Relaxed surfaces of Ti2ZnO (Cmcm)

Miller indices refer to the conventional cell with roughly a = 3.0 Å, b = 16.4 Å, c = 4.2 Å. A slab's termination, or an adsorbate's site, needn't be the most stable one. Unless it was free, the lattice is the bulk crystal's, which may come from another functional.

A (150) slab (16 O, 32 Ti and 16 Zn atoms), relaxed in RPBE:
64
Lattice="4.154 0 0 0 22.5863 0 0 0 22.3223" pbc="T T F"
Zn 1.038 4.159 7.355
O 1.038 9.578 7.44
Zn 1.038 15.452 7.355
O 1.038 20.872 7.44
O 3.115 0.497 7.52
O 3.115 11.79 7.52
Ti 1.038 0.365 7.833
Ti 1.038 11.658 7.833
Ti 3.115 2.498 7.874
Ti 3.115 13.791 7.874
Ti 1.038 7.596 8.011
Ti 3.115 9.718 8.032
Ti 1.038 18.89 8.011
Ti 3.115 21.011 8.032
Zn 3.115 5.473 8.095
Zn 3.115 16.766 8.095
Zn 1.038 2.412 9.67
Zn 1.038 13.705 9.67
Ti 3.115 0.436 9.822
Ti 3.115 11.729 9.822
Ti 3.115 7.533 9.903
Ti 3.115 18.827 9.903
Ti 1.038 5.355 10.004
Ti 1.038 9.598 10.002
Ti 1.038 16.648 10.004
Ti 1.038 20.891 10.002
O 1.038 7.473 10.196
O 3.115 9.647 10.191
O 1.038 18.766 10.196
O 3.115 20.94 10.191
Zn 3.115 3.505 10.522
Zn 3.115 14.798 10.522
Zn 1.038 0.397 11.801
Zn 1.038 11.691 11.801
O 1.038 5.549 12.131
O 3.115 7.722 12.127
O 1.038 16.842 12.131
O 3.115 19.016 12.127
Ti 3.115 5.597 12.32
Ti 3.115 9.841 12.319
Ti 3.115 16.89 12.32
Ti 3.115 21.134 12.319
Ti 1.038 7.662 12.419
Ti 1.038 18.955 12.419
Ti 1.038 3.466 12.5
Ti 1.038 14.76 12.5
Zn 3.115 1.49 12.652
Zn 3.115 12.783 12.652
Zn 1.038 9.722 14.227
Zn 1.038 21.015 14.227
Ti 1.038 5.478 14.291
Ti 3.115 7.599 14.312
Ti 1.038 16.771 14.291
Ti 3.115 18.892 14.312
Ti 1.038 1.404 14.449
Ti 1.038 12.697 14.449
Ti 3.115 3.537 14.49
Ti 3.115 14.83 14.49
O 1.038 3.405 14.803
O 1.038 14.698 14.803
O 3.115 5.617 14.882
O 3.115 16.91 14.882
Zn 3.115 11.036 14.967
Zn 3.115 22.329 14.967

A (150) slab with N added as an adsorbate (1 N, 32 O, 64 Ti and 32 Zn atoms), relaxed in RPBE with the first 64 atoms held:
129
Lattice="8.3079 0 0 0 22.5863 0 0 0 22.3223" pbc="T T F"
Zn 1.038 4.16 6.103
Zn 5.192 4.16 6.103
Zn 1.038 15.453 6.103
Zn 5.192 15.453 6.103
O 1.038 9.578 6.19
O 5.192 9.578 6.19
O 1.038 20.871 6.19
O 5.192 20.871 6.19
O 3.115 0.497 6.27
O 7.269 0.497 6.27
O 3.115 11.79 6.27
O 7.269 11.79 6.27
Ti 1.038 0.364 6.583
Ti 5.192 0.364 6.583
Ti 3.115 2.498 6.623
Ti 7.269 2.498 6.623
Ti 1.038 11.657 6.583
Ti 5.192 11.657 6.583
Ti 3.115 13.791 6.623
Ti 7.269 13.791 6.623
Zn 3.115 5.473 6.846
Zn 7.269 5.473 6.846
Ti 1.038 7.596 6.761
Ti 5.192 7.596 6.761
Ti 3.115 9.717 6.782
Ti 7.269 9.717 6.782
Zn 3.115 16.766 6.846
Zn 7.269 16.766 6.846
Ti 1.038 18.89 6.761
Ti 5.192 18.89 6.761
Ti 3.115 21.01 6.782
Ti 7.269 21.01 6.782
Zn 1.038 2.412 8.42
Zn 5.192 2.412 8.42
Zn 1.038 13.705 8.42
Zn 5.192 13.705 8.42
Ti 3.115 0.436 8.572
Ti 7.269 0.436 8.572
Ti 3.115 11.729 8.572
Ti 7.269 11.729 8.572
Ti 3.115 7.534 8.654
Ti 7.269 7.534 8.654
Ti 3.115 18.827 8.654
Ti 7.269 18.827 8.654
Ti 1.038 5.354 8.753
Ti 5.192 5.354 8.753
Ti 1.038 9.598 8.752
Ti 5.192 9.598 8.752
Ti 1.038 16.647 8.753
Ti 5.192 16.647 8.753
Ti 1.038 20.891 8.752
Ti 5.192 20.891 8.752
O 1.038 7.472 8.946
O 5.192 7.472 8.946
O 3.115 9.647 8.941
O 7.269 9.647 8.941
O 1.038 18.766 8.946
O 5.192 18.766 8.946
O 3.115 20.94 8.941
O 7.269 20.94 8.941
Zn 3.115 3.504 9.272
Zn 7.269 3.504 9.272
Zn 3.115 14.797 9.272
Zn 7.269 14.797 9.272
Zn 1.034 0.351 10.644
Zn 5.197 0.351 10.644
Zn 1.034 11.693 10.555
Zn 5.197 11.693 10.555
O 1.038 5.546 10.875
O 5.193 5.546 10.875
O 3.115 7.719 10.872
O 7.269 7.717 10.864
O 1.046 16.838 10.884
O 5.185 16.838 10.884
O 3.115 18.994 10.884
O 7.269 19.001 10.886
Ti 7.269 16.904 11.003
Ti 3.115 5.601 11.081
Ti 7.269 5.592 11.1
Ti 3.115 9.841 11.069
Ti 7.269 9.837 11.07
Ti 3.115 16.862 11.121
Ti 3.116 21.112 11.052
Ti 7.269 21.098 11.061
Zn 3.115 1.571 11.195
Ti 1.044 3.442 11.221
Ti 5.187 3.442 11.221
Ti 1.037 7.669 11.161
Ti 5.194 7.669 11.161
Ti 1.035 18.946 11.166
Ti 5.196 18.946 11.166
Ti 0.998 14.758 11.253
Ti 5.233 14.759 11.253
Zn 7.269 1.491 11.408
Zn 3.116 12.797 11.38
Zn 7.269 12.78 11.431
Ti 1.064 5.442 12.993
Ti 5.167 5.442 12.993
Ti 7.269 7.606 13.04
Zn 1.028 9.729 12.973
Zn 5.202 9.729 12.973
Zn 0.96 20.999 12.984
Zn 5.271 20.999 12.984
Ti 3.115 7.603 13.05
Ti 0.969 16.775 13.053
Ti 5.262 16.775 13.053
Ti 7.27 18.815 13.09
Ti 3.115 18.953 13.059
Ti 7.269 3.481 13.201
Ti 1.07 12.699 13.204
Ti 5.161 12.699 13.204
Ti 3.115 14.838 13.193
Ti 1.249 1.38 13.313
Ti 4.982 1.38 13.313
Ti 3.115 3.422 13.299
Ti 7.269 14.841 13.307
O 1.003 3.392 13.522
O 5.228 3.392 13.522
O 7.269 5.591 13.503
O 3.115 16.952 13.49
O 3.115 5.584 13.573
O 1.052 14.698 13.554
O 5.179 14.698 13.554
Zn 3.115 11.003 13.725
Zn 7.269 11.068 13.722
Zn 7.269 22.47 13.673
O 7.269 16.869 13.846
Zn 3.115 21.917 13.828
N 3.115 1.43 13.93

A (150) slab with N added as an adsorbate (1 N, 32 O, 64 Ti and 32 Zn atoms), relaxed in RPBE with the first 64 atoms held:
129
Lattice="8.3079 0 0 0 22.5863 0 0 0 22.3223" pbc="T T F"
Zn 1.038 4.16 6.103
Zn 5.192 4.16 6.103
Zn 1.038 15.453 6.103
Zn 5.192 15.453 6.103
O 1.038 9.578 6.19
O 5.192 9.578 6.19
O 1.038 20.871 6.19
O 5.192 20.871 6.19
O 3.115 0.497 6.27
O 7.269 0.497 6.27
O 3.115 11.79 6.27
O 7.269 11.79 6.27
Ti 1.038 0.364 6.583
Ti 5.192 0.364 6.583
Ti 3.115 2.498 6.623
Ti 7.269 2.498 6.623
Ti 1.038 11.657 6.583
Ti 5.192 11.657 6.583
Ti 3.115 13.791 6.623
Ti 7.269 13.791 6.623
Zn 3.115 5.473 6.846
Zn 7.269 5.473 6.846
Ti 1.038 7.596 6.761
Ti 5.192 7.596 6.761
Ti 3.115 9.717 6.782
Ti 7.269 9.717 6.782
Zn 3.115 16.766 6.846
Zn 7.269 16.766 6.846
Ti 1.038 18.89 6.761
Ti 5.192 18.89 6.761
Ti 3.115 21.01 6.782
Ti 7.269 21.01 6.782
Zn 1.038 2.412 8.42
Zn 5.192 2.412 8.42
Zn 1.038 13.705 8.42
Zn 5.192 13.705 8.42
Ti 3.115 0.436 8.572
Ti 7.269 0.436 8.572
Ti 3.115 11.729 8.572
Ti 7.269 11.729 8.572
Ti 3.115 7.534 8.654
Ti 7.269 7.534 8.654
Ti 3.115 18.827 8.654
Ti 7.269 18.827 8.654
Ti 1.038 5.354 8.753
Ti 5.192 5.354 8.753
Ti 1.038 9.598 8.752
Ti 5.192 9.598 8.752
Ti 1.038 16.647 8.753
Ti 5.192 16.647 8.753
Ti 1.038 20.891 8.752
Ti 5.192 20.891 8.752
O 1.038 7.472 8.946
O 5.192 7.472 8.946
O 3.115 9.647 8.941
O 7.269 9.647 8.941
O 1.038 18.766 8.946
O 5.192 18.766 8.946
O 3.115 20.94 8.941
O 7.269 20.94 8.941
Zn 3.115 3.504 9.272
Zn 7.269 3.504 9.272
Zn 3.115 14.797 9.272
Zn 7.269 14.797 9.272
Zn 1.038 0.404 10.52
Zn 5.192 0.436 10.512
Zn 5.192 11.72 10.548
Zn 1.038 11.689 10.562
O 1.038 16.839 10.694
O 1.038 5.552 10.881
O 5.192 5.551 10.879
O 3.116 7.727 10.877
O 7.269 7.727 10.877
O 5.192 16.832 10.898
O 3.105 19.004 10.972
O 7.28 19.004 10.972
Ti 3.115 5.597 11.067
Ti 7.27 5.597 11.067
Ti 3.129 9.851 11.071
Ti 7.256 9.851 11.071
Ti 3.088 16.872 11.08
Ti 7.297 16.872 11.08
Ti 3.163 21.135 11.071
Ti 7.222 21.135 11.071
Ti 1.038 3.473 11.247
Ti 5.192 3.473 11.246
Ti 1.038 7.666 11.165
Ti 5.192 7.664 11.166
Ti 5.192 18.903 11.218
Ti 1.038 14.83 11.311
Ti 5.192 14.78 11.291
Ti 1.038 18.87 11.294
Zn 3.111 1.486 11.401
Zn 7.274 1.486 11.401
Zn 3.105 12.822 11.407
Zn 7.28 12.822 11.407
Ti 1.038 5.484 13.038
Ti 5.192 5.483 13.038
Zn 1.038 9.721 12.966
Zn 5.192 9.716 12.984
Zn 1.038 21.142 12.993
Ti 3.117 7.604 13.059
Ti 7.268 7.604 13.059
Ti 5.192 16.789 13.144
Zn 5.192 20.933 13.059
Ti 1.038 1.413 13.177
Ti 5.192 1.41 13.17
Ti 3.114 3.542 13.232
Ti 7.271 3.542 13.232
Ti 1.038 12.688 13.217
Ti 5.192 12.677 13.194
Ti 3.002 18.789 13.158
Ti 7.383 18.789 13.158
Ti 3.102 14.863 13.297
Ti 7.282 14.863 13.297
N 1.038 18.839 13.42
O 1.038 3.412 13.55
O 5.192 3.406 13.544
Ti 1.038 16.801 13.517
O 3.117 5.622 13.626
O 7.268 5.622 13.626
O 1.038 14.671 13.637
O 5.192 14.66 13.561
Zn 3.113 11.024 13.715
Zn 7.272 11.024 13.715
Zn 3.149 22.345 13.747
Zn 7.236 22.345 13.747
O 3.187 16.842 13.918
O 7.198 16.842 13.918

A (150) slab (32 O, 64 Ti and 32 Zn atoms), relaxed in RPBE with the first 64 atoms held:
128
Lattice="8.3079 0 0 0 22.5863 0 0 0 22.3223" pbc="T T F"
Zn 1.038 4.16 6.103
Zn 5.192 4.16 6.103
Zn 1.038 15.453 6.103
Zn 5.192 15.453 6.103
O 1.038 9.578 6.19
O 5.192 9.578 6.19
O 1.038 20.871 6.19
O 5.192 20.871 6.19
O 3.115 0.497 6.27
O 7.269 0.497 6.27
O 3.115 11.79 6.27
O 7.269 11.79 6.27
Ti 1.038 0.364 6.583
Ti 5.192 0.364 6.583
Ti 3.115 2.498 6.623
Ti 7.269 2.498 6.623
Ti 1.038 11.657 6.583
Ti 5.192 11.657 6.583
Ti 3.115 13.791 6.623
Ti 7.269 13.791 6.623
Zn 3.115 5.473 6.846
Zn 7.269 5.473 6.846
Ti 1.038 7.596 6.761
Ti 5.192 7.596 6.761
Ti 3.115 9.717 6.782
Ti 7.269 9.717 6.782
Zn 3.115 16.766 6.846
Zn 7.269 16.766 6.846
Ti 1.038 18.89 6.761
Ti 5.192 18.89 6.761
Ti 3.115 21.01 6.782
Ti 7.269 21.01 6.782
Zn 1.038 2.412 8.42
Zn 5.192 2.412 8.42
Zn 1.038 13.705 8.42
Zn 5.192 13.705 8.42
Ti 3.115 0.436 8.572
Ti 7.269 0.436 8.572
Ti 3.115 11.729 8.572
Ti 7.269 11.729 8.572
Ti 3.115 7.534 8.654
Ti 7.269 7.534 8.654
Ti 3.115 18.827 8.654
Ti 7.269 18.827 8.654
Ti 1.038 5.354 8.753
Ti 5.192 5.354 8.753
Ti 1.038 9.598 8.752
Ti 5.192 9.598 8.752
Ti 1.038 16.647 8.753
Ti 5.192 16.647 8.753
Ti 1.038 20.891 8.752
Ti 5.192 20.891 8.752
O 1.038 7.472 8.946
O 5.192 7.472 8.946
O 3.115 9.647 8.941
O 7.269 9.647 8.941
O 1.038 18.766 8.946
O 5.192 18.766 8.946
O 3.115 20.94 8.941
O 7.269 20.94 8.941
Zn 3.115 3.504 9.272
Zn 7.269 3.504 9.272
Zn 3.115 14.797 9.272
Zn 7.269 14.797 9.272
Zn 1.038 0.4 10.549
Zn 1.038 11.694 10.548
Zn 5.192 11.694 10.548
Zn 5.192 0.399 10.55
O 1.038 5.548 10.881
O 5.192 5.548 10.881
O 3.115 7.721 10.88
O 7.269 7.721 10.88
O 1.038 16.841 10.882
O 5.192 16.841 10.882
O 3.115 19.014 10.88
O 7.27 19.014 10.88
Ti 3.116 5.596 11.066
Ti 7.269 5.596 11.066
Ti 3.116 9.84 11.069
Ti 7.269 9.84 11.069
Ti 3.115 16.888 11.068
Ti 7.27 16.888 11.068
Ti 3.116 21.134 11.068
Ti 7.269 21.134 11.068
Ti 1.038 7.66 11.17
Ti 5.192 7.66 11.17
Ti 1.038 18.955 11.169
Ti 5.192 18.955 11.168
Ti 1.038 3.468 11.252
Ti 5.192 3.468 11.252
Ti 1.038 14.761 11.251
Ti 5.192 14.76 11.251
Zn 3.116 1.492 11.403
Zn 7.269 1.492 11.403
Zn 3.115 12.785 11.4
Zn 7.27 12.785 11.4
Ti 1.038 5.48 13.043
Ti 5.192 5.48 13.043
Zn 1.038 9.722 12.976
Zn 5.192 9.721 12.977
Ti 1.038 16.773 13.041
Ti 5.192 16.774 13.039
Zn 1.038 21.015 12.976
Zn 5.192 21.014 12.976
Ti 3.116 7.595 13.064
Ti 7.269 7.595 13.064
Ti 3.116 18.894 13.062
Ti 7.269 18.894 13.062
Ti 1.038 1.404 13.2
Ti 5.192 1.404 13.201
Ti 3.116 3.54 13.24
Ti 7.269 3.54 13.24
Ti 1.038 12.698 13.198
Ti 5.192 12.698 13.198
Ti 3.115 14.832 13.237
Ti 7.27 14.832 13.237
O 1.038 3.406 13.553
O 5.192 3.406 13.553
O 3.115 5.618 13.641
O 7.27 5.618 13.641
O 1.038 14.699 13.552
O 5.192 14.699 13.552
O 3.117 16.913 13.63
O 7.268 16.913 13.63
Zn 3.115 11.035 13.721
Zn 7.27 11.035 13.721
Zn 3.116 22.326 13.719
Zn 7.269 22.326 13.719

A (150) slab (16 O, 32 Ti and 16 Zn atoms), relaxed in r2SCAN:
64
Lattice="4.0917 0 0 0 22.2313 0 0 0 22.181" pbc="T T F"
Zn 1.023 4.131 7.395
Zn 1.023 15.247 7.395
O 3.069 0.535 7.502
O 1.023 9.489 7.53
O 3.069 11.651 7.502
O 1.023 20.604 7.53
Ti 1.023 0.437 7.817
Ti 1.023 11.553 7.817
Ti 3.069 2.516 7.876
Ti 3.069 13.632 7.876
Ti 1.023 7.485 8.004
Ti 3.069 9.62 8.02
Ti 1.023 18.601 8.004
Ti 3.069 20.736 8.02
Zn 3.069 5.358 8.11
Zn 3.069 16.473 8.11
Zn 1.023 2.408 9.638
Zn 1.023 13.523 9.638
Ti 3.069 0.454 9.778
Ti 3.069 11.569 9.778
Ti 3.069 7.383 9.861
Ti 1.023 9.427 9.862
Ti 3.069 18.498 9.861
Ti 1.023 20.543 9.862
Ti 1.023 5.238 9.986
Ti 1.023 16.353 9.986
O 3.069 9.492 10.125
O 3.069 20.608 10.125
O 1.023 7.337 10.162
O 1.023 18.453 10.162
Zn 3.069 3.436 10.503
Zn 3.069 14.552 10.503
Zn 1.023 0.378 11.678
Zn 1.023 11.494 11.678
O 3.069 7.593 12.019
O 3.069 18.709 12.019
O 1.023 5.438 12.056
O 1.023 16.554 12.056
Ti 3.069 9.693 12.195
Ti 3.069 20.808 12.195
Ti 3.069 5.503 12.319
Ti 1.023 7.548 12.32
Ti 3.069 16.619 12.319
Ti 1.023 18.663 12.32
Ti 1.023 3.361 12.403
Ti 1.023 14.477 12.403
Zn 3.069 1.407 12.543
Zn 3.069 12.523 12.543
Zn 1.023 9.573 14.071
Zn 1.023 20.688 14.071
Ti 1.023 5.31 14.161
Ti 3.069 7.445 14.177
Ti 1.023 16.426 14.161
Ti 3.069 18.561 14.177
Ti 1.023 1.298 14.305
Ti 1.023 12.414 14.305
Ti 3.069 3.377 14.364
Ti 3.069 14.493 14.364
O 1.023 3.28 14.679
O 3.069 5.442 14.651
O 1.023 14.395 14.679
O 3.069 16.557 14.651
Zn 3.069 10.799 14.786
Zn 3.069 21.915 14.786

A (150) slab with CO added as an adsorbate (1 C, 33 O, 64 Ti and 32 Zn atoms, net moment 0.1 μB), relaxed in r2SCAN with the first 64 atoms held:
130
Lattice="8.1835 0 0 0 22.2313 0 0 0 22.181" pbc="T T F"
Zn 1.023 4.131 6.145
Zn 5.115 4.131 6.145
Zn 1.023 15.247 6.145
Zn 5.115 15.247 6.145
O 3.069 0.535 6.252
O 7.161 0.535 6.252
O 1.023 9.489 6.28
O 5.115 9.489 6.28
O 3.069 11.651 6.252
O 7.161 11.651 6.252
O 1.023 20.604 6.28
O 5.115 20.604 6.28
Ti 1.023 0.437 6.567
Ti 5.115 0.437 6.567
Ti 3.069 2.516 6.626
Ti 7.161 2.516 6.626
Ti 1.023 11.553 6.567
Ti 5.115 11.553 6.567
Ti 3.069 13.632 6.626
Ti 7.161 13.632 6.626
Ti 1.023 7.485 6.754
Ti 5.115 7.485 6.754
Ti 3.069 9.62 6.77
Ti 7.161 9.62 6.77
Ti 1.023 18.601 6.754
Ti 5.115 18.601 6.754
Ti 3.069 20.736 6.77
Ti 7.161 20.736 6.77
Zn 3.069 5.358 6.86
Zn 7.161 5.358 6.86
Zn 3.069 16.473 6.86
Zn 7.161 16.473 6.86
Zn 1.023 2.408 8.388
Zn 5.115 2.408 8.388
Zn 1.023 13.523 8.388
Zn 5.115 13.523 8.388
Ti 3.069 0.454 8.528
Ti 7.161 0.454 8.528
Ti 3.069 11.569 8.528
Ti 7.161 11.569 8.528
Ti 3.069 7.383 8.611
Ti 7.161 7.383 8.611
Ti 1.023 9.427 8.612
Ti 5.115 9.427 8.612
Ti 3.069 18.498 8.611
Ti 7.161 18.498 8.611
Ti 1.023 20.543 8.612
Ti 5.115 20.543 8.612
Ti 1.023 5.238 8.736
Ti 5.115 5.238 8.736
Ti 1.023 16.353 8.736
Ti 5.115 16.353 8.736
O 1.023 7.337 8.912
O 5.115 7.337 8.912
O 3.069 9.492 8.875
O 7.161 9.492 8.875
O 1.023 18.453 8.912
O 5.115 18.453 8.912
O 3.069 20.608 8.875
O 7.161 20.608 8.875
Zn 3.069 3.436 9.253
Zn 7.161 3.436 9.253
Zn 3.069 14.552 9.253
Zn 7.161 14.552 9.253
Zn 1.022 0.373 10.441
Zn 5.115 0.373 10.44
Zn 5.119 11.479 10.501
Zn 1.031 11.426 10.581
O 1.026 5.44 10.809
O 5.115 5.433 10.809
O 3.071 7.587 10.785
O 7.166 7.565 10.759
O 1.021 16.561 10.794
O 5.107 16.554 10.801
O 3.068 18.703 10.767
O 7.159 18.704 10.763
Ti 7.145 9.645 10.926
Ti 3.116 9.682 10.942
Ti 3.068 20.81 10.94
Ti 7.161 20.808 10.942
Ti 3.071 5.486 11.057
Ti 7.162 5.484 11.057
Ti 1.027 7.54 11.066
Ti 5.118 7.528 11.056
Ti 1.022 14.466 11.113
Ti 5.11 14.452 11.129
Ti 3.064 16.622 11.086
Ti 7.154 16.618 11.064
Ti 1.02 18.669 11.071
Ti 5.113 18.668 11.07
Ti 1.023 3.367 11.158
Ti 5.115 3.364 11.159
Zn 3.059 12.604 11.191
Zn 3.069 1.414 11.291
Zn 7.161 1.412 11.299
Zn 7.172 12.527 11.289
Zn 5.202 9.547 12.802
Zn 0.966 9.563 12.803
Zn 1.017 20.698 12.82
Zn 5.119 20.702 12.815
Ti 1.027 5.325 12.909
Ti 5.118 5.325 12.911
Ti 7.169 7.456 12.919
Ti 1.036 16.421 12.874
Ti 5.097 16.397 12.887
Ti 3.069 18.57 12.927
Ti 7.155 18.56 12.92
Ti 3.08 7.51 12.954
Ti 1.033 1.311 13.059
Ti 5.106 1.311 13.06
Ti 3.071 3.395 13.105
Ti 7.162 3.391 13.116
Ti 7.145 14.45 13.063
Ti 4.941 12.357 13.159
Ti 1.245 12.413 13.314
O 0.948 14.429 13.309
Ti 3.07 14.383 13.288
O 7.16 16.536 13.342
O 1.026 3.295 13.434
O 5.114 3.296 13.435
O 3.072 5.484 13.374
O 7.163 5.456 13.4
O 5.161 14.377 13.406
O 3.06 16.544 13.369
Zn 7.186 10.937 13.461
Zn 3.068 21.905 13.541
Zn 7.161 21.935 13.535
Zn 3.078 10.379 13.655
C 3.232 12.366 14.176
O 2.407 13.134 14.895

A (150) slab with CO added as an adsorbate (1 C, 33 O, 64 Ti and 32 Zn atoms, net moment 3.3 μB), relaxed in r2SCAN with the first 64 atoms held:
130
Lattice="8.1835 0 0 0 22.2313 0 0 0 22.181" pbc="T T F"
Zn 1.023 4.131 6.145
Zn 5.115 4.131 6.145
Zn 1.023 15.247 6.145
Zn 5.115 15.247 6.145
O 3.069 0.535 6.252
O 7.161 0.535 6.252
O 1.023 9.489 6.28
O 5.115 9.489 6.28
O 3.069 11.651 6.252
O 7.161 11.651 6.252
O 1.023 20.604 6.28
O 5.115 20.604 6.28
Ti 1.023 0.437 6.567
Ti 5.115 0.437 6.567
Ti 3.069 2.516 6.626
Ti 7.161 2.516 6.626
Ti 1.023 11.553 6.567
Ti 5.115 11.553 6.567
Ti 3.069 13.632 6.626
Ti 7.161 13.632 6.626
Ti 1.023 7.485 6.754
Ti 5.115 7.485 6.754
Ti 3.069 9.62 6.77
Ti 7.161 9.62 6.77
Ti 1.023 18.601 6.754
Ti 5.115 18.601 6.754
Ti 3.069 20.736 6.77
Ti 7.161 20.736 6.77
Zn 3.069 5.358 6.86
Zn 7.161 5.358 6.86
Zn 3.069 16.473 6.86
Zn 7.161 16.473 6.86
Zn 1.023 2.408 8.388
Zn 5.115 2.408 8.388
Zn 1.023 13.523 8.388
Zn 5.115 13.523 8.388
Ti 3.069 0.454 8.528
Ti 7.161 0.454 8.528
Ti 3.069 11.569 8.528
Ti 7.161 11.569 8.528
Ti 3.069 7.383 8.611
Ti 7.161 7.383 8.611
Ti 1.023 9.427 8.612
Ti 5.115 9.427 8.612
Ti 3.069 18.498 8.611
Ti 7.161 18.498 8.611
Ti 1.023 20.543 8.612
Ti 5.115 20.543 8.612
Ti 1.023 5.238 8.736
Ti 5.115 5.238 8.736
Ti 1.023 16.353 8.736
Ti 5.115 16.353 8.736
O 1.023 7.337 8.912
O 5.115 7.337 8.912
O 3.069 9.492 8.875
O 7.161 9.492 8.875
O 1.023 18.453 8.912
O 5.115 18.453 8.912
O 3.069 20.608 8.875
O 7.161 20.608 8.875
Zn 3.069 3.436 9.253
Zn 7.161 3.436 9.253
Zn 3.069 14.552 9.253
Zn 7.161 14.552 9.253
Zn 1.019 0.368 10.442
Zn 5.109 0.384 10.435
Zn 1.033 11.536 10.4
Zn 5.126 11.5 10.436
O 5.112 5.482 10.802
O 3.062 7.552 10.818
O 1.026 16.566 10.807
O 5.118 16.567 10.809
O 3.069 18.713 10.769
O 7.162 18.714 10.768
O 1.014 5.518 10.908
O 7.156 7.544 10.885
Ti 3.078 9.732 10.922
Ti 7.192 9.727 10.934
Ti 3.077 20.81 10.941
Ti 7.145 20.812 10.941
Ti 3.058 5.415 11.004
Ti 7.154 5.384 10.962
Ti 5.111 7.613 11.021
Ti 1.03 3.368 11.108
Ti 5.089 3.359 11.111
Ti 1.025 7.628 11.143
Ti 3.073 16.625 11.067
Ti 7.162 16.626 11.068
Ti 1.023 18.675 11.073
Ti 5.116 18.674 11.077
Ti 1.03 14.493 11.154
Ti 5.122 14.494 11.157
Zn 3.056 1.421 11.284
Zn 7.158 1.427 11.268
Zn 3.083 12.558 11.273
Zn 7.171 12.554 11.275
Ti 5.08 5.352 12.843
Zn 5.149 9.618 12.789
Zn 1.017 20.727 12.804
Zn 5.107 20.721 12.82
Ti 3.116 7.649 12.931
Zn 1.065 9.684 12.945
Ti 1.029 16.442 12.91
Ti 5.121 16.446 12.916
Ti 3.062 18.577 12.928
Ti 7.169 18.577 12.926
Ti 5.105 1.341 13.046
Ti 3.031 3.449 13.047
Ti 7.144 3.437 13.013
Ti 0.98 5.507 13.025
Ti 7.226 7.668 13.026
Ti 1.034 12.427 13.041
Ti 1.006 1.389 13.059
O 7.049 5.496 13.118
Ti 5.143 12.458 13.054
Ti 3.078 14.51 13.115
Ti 7.174 14.51 13.114
O 3.08 5.551 13.254
O 5.09 3.328 13.39
O 0.987 3.426 13.387
C 1.141 7.652 13.39
O 1.033 14.407 13.429
O 5.126 14.425 13.438
O 3.074 16.573 13.405
O 7.168 16.574 13.405
Zn 3.127 10.882 13.499
Zn 7.164 10.866 13.52
Zn 3.051 21.957 13.52
Zn 7.159 21.954 13.517
O 0.441 6.95 14.368

A (150) slab (32 O, 64 Ti and 32 Zn atoms, net moment 0.1 μB), relaxed in r2SCAN with the first 64 atoms held:
128
Lattice="8.1835 0 0 0 22.2313 0 0 0 22.181" pbc="T T F"
Zn 1.023 4.131 6.145
Zn 5.115 4.131 6.145
Zn 1.023 15.247 6.145
Zn 5.115 15.247 6.145
O 3.069 0.535 6.252
O 7.161 0.535 6.252
O 1.023 9.489 6.28
O 5.115 9.489 6.28
O 3.069 11.651 6.252
O 7.161 11.651 6.252
O 1.023 20.604 6.28
O 5.115 20.604 6.28
Ti 1.023 0.437 6.567
Ti 5.115 0.437 6.567
Ti 3.069 2.516 6.626
Ti 7.161 2.516 6.626
Ti 1.023 11.553 6.567
Ti 5.115 11.553 6.567
Ti 3.069 13.632 6.626
Ti 7.161 13.632 6.626
Ti 1.023 7.485 6.754
Ti 5.115 7.485 6.754
Ti 3.069 9.62 6.77
Ti 7.161 9.62 6.77
Ti 1.023 18.601 6.754
Ti 5.115 18.601 6.754
Ti 3.069 20.736 6.77
Ti 7.161 20.736 6.77
Zn 3.069 5.358 6.86
Zn 7.161 5.358 6.86
Zn 3.069 16.473 6.86
Zn 7.161 16.473 6.86
Zn 1.023 2.408 8.388
Zn 5.115 2.408 8.388
Zn 1.023 13.523 8.388
Zn 5.115 13.523 8.388
Ti 3.069 0.454 8.528
Ti 7.161 0.454 8.528
Ti 3.069 11.569 8.528
Ti 7.161 11.569 8.528
Ti 3.069 7.383 8.611
Ti 7.161 7.383 8.611
Ti 1.023 9.427 8.612
Ti 5.115 9.427 8.612
Ti 3.069 18.498 8.611
Ti 7.161 18.498 8.611
Ti 1.023 20.543 8.612
Ti 5.115 20.543 8.612
Ti 1.023 5.238 8.736
Ti 5.115 5.238 8.736
Ti 1.023 16.353 8.736
Ti 5.115 16.353 8.736
O 1.023 7.337 8.912
O 5.115 7.337 8.912
O 3.069 9.492 8.875
O 7.161 9.492 8.875
O 1.023 18.453 8.912
O 5.115 18.453 8.912
O 3.069 20.608 8.875
O 7.161 20.608 8.875
Zn 3.069 3.436 9.253
Zn 7.161 3.436 9.253
Zn 3.069 14.552 9.253
Zn 7.161 14.552 9.253
Zn 1.023 0.369 10.436
Zn 5.114 0.37 10.436
Zn 1.022 11.486 10.438
Zn 5.115 11.483 10.44
O 1.023 5.435 10.807
O 5.115 5.436 10.807
O 3.069 7.59 10.769
O 7.161 7.589 10.768
O 1.024 16.553 10.807
O 5.114 16.553 10.807
O 3.069 18.707 10.766
O 7.161 18.707 10.769
Ti 3.067 9.688 10.944
Ti 7.162 9.687 10.944
Ti 3.069 20.804 10.944
Ti 7.161 20.805 10.944
Ti 3.068 5.499 11.068
Ti 7.161 5.498 11.068
Ti 1.023 7.544 11.071
Ti 5.115 7.544 11.072
Ti 3.069 16.618 11.072
Ti 7.16 16.617 11.066
Ti 1.022 18.662 11.072
Ti 5.115 18.662 11.072
Ti 1.024 3.358 11.155
Ti 5.114 3.358 11.155
Ti 1.018 14.474 11.154
Ti 5.119 14.475 11.154
Zn 3.069 1.404 11.294
Zn 7.16 1.406 11.291
Zn 3.069 12.523 11.291
Zn 7.16 12.519 11.3
Zn 1.019 9.572 12.821
Zn 5.119 9.573 12.82
Zn 1.024 20.688 12.821
Zn 5.114 20.689 12.82
Ti 1.023 5.307 12.911
Ti 5.114 5.307 12.911
Ti 3.068 7.442 12.927
Ti 7.161 7.442 12.927
Ti 1.022 16.425 12.911
Ti 5.116 16.424 12.911
Ti 3.069 18.559 12.925
Ti 7.16 18.556 12.928
Ti 1.02 1.297 13.057
Ti 5.118 1.297 13.057
Ti 3.069 3.375 13.115
Ti 7.161 3.375 13.113
Ti 1.04 12.412 13.062
Ti 5.099 12.412 13.062
Ti 3.068 14.491 13.113
Ti 7.161 14.491 13.123
O 1.023 3.278 13.432
O 5.115 3.278 13.432
O 3.069 5.438 13.401
O 7.16 5.439 13.4
O 1.024 14.395 13.432
O 5.113 14.395 13.432
O 3.068 16.56 13.398
O 7.161 16.553 13.409
Zn 3.069 10.771 13.547
Zn 7.161 10.807 13.533
Zn 3.069 21.914 13.538
Zn 7.16 21.908 13.54
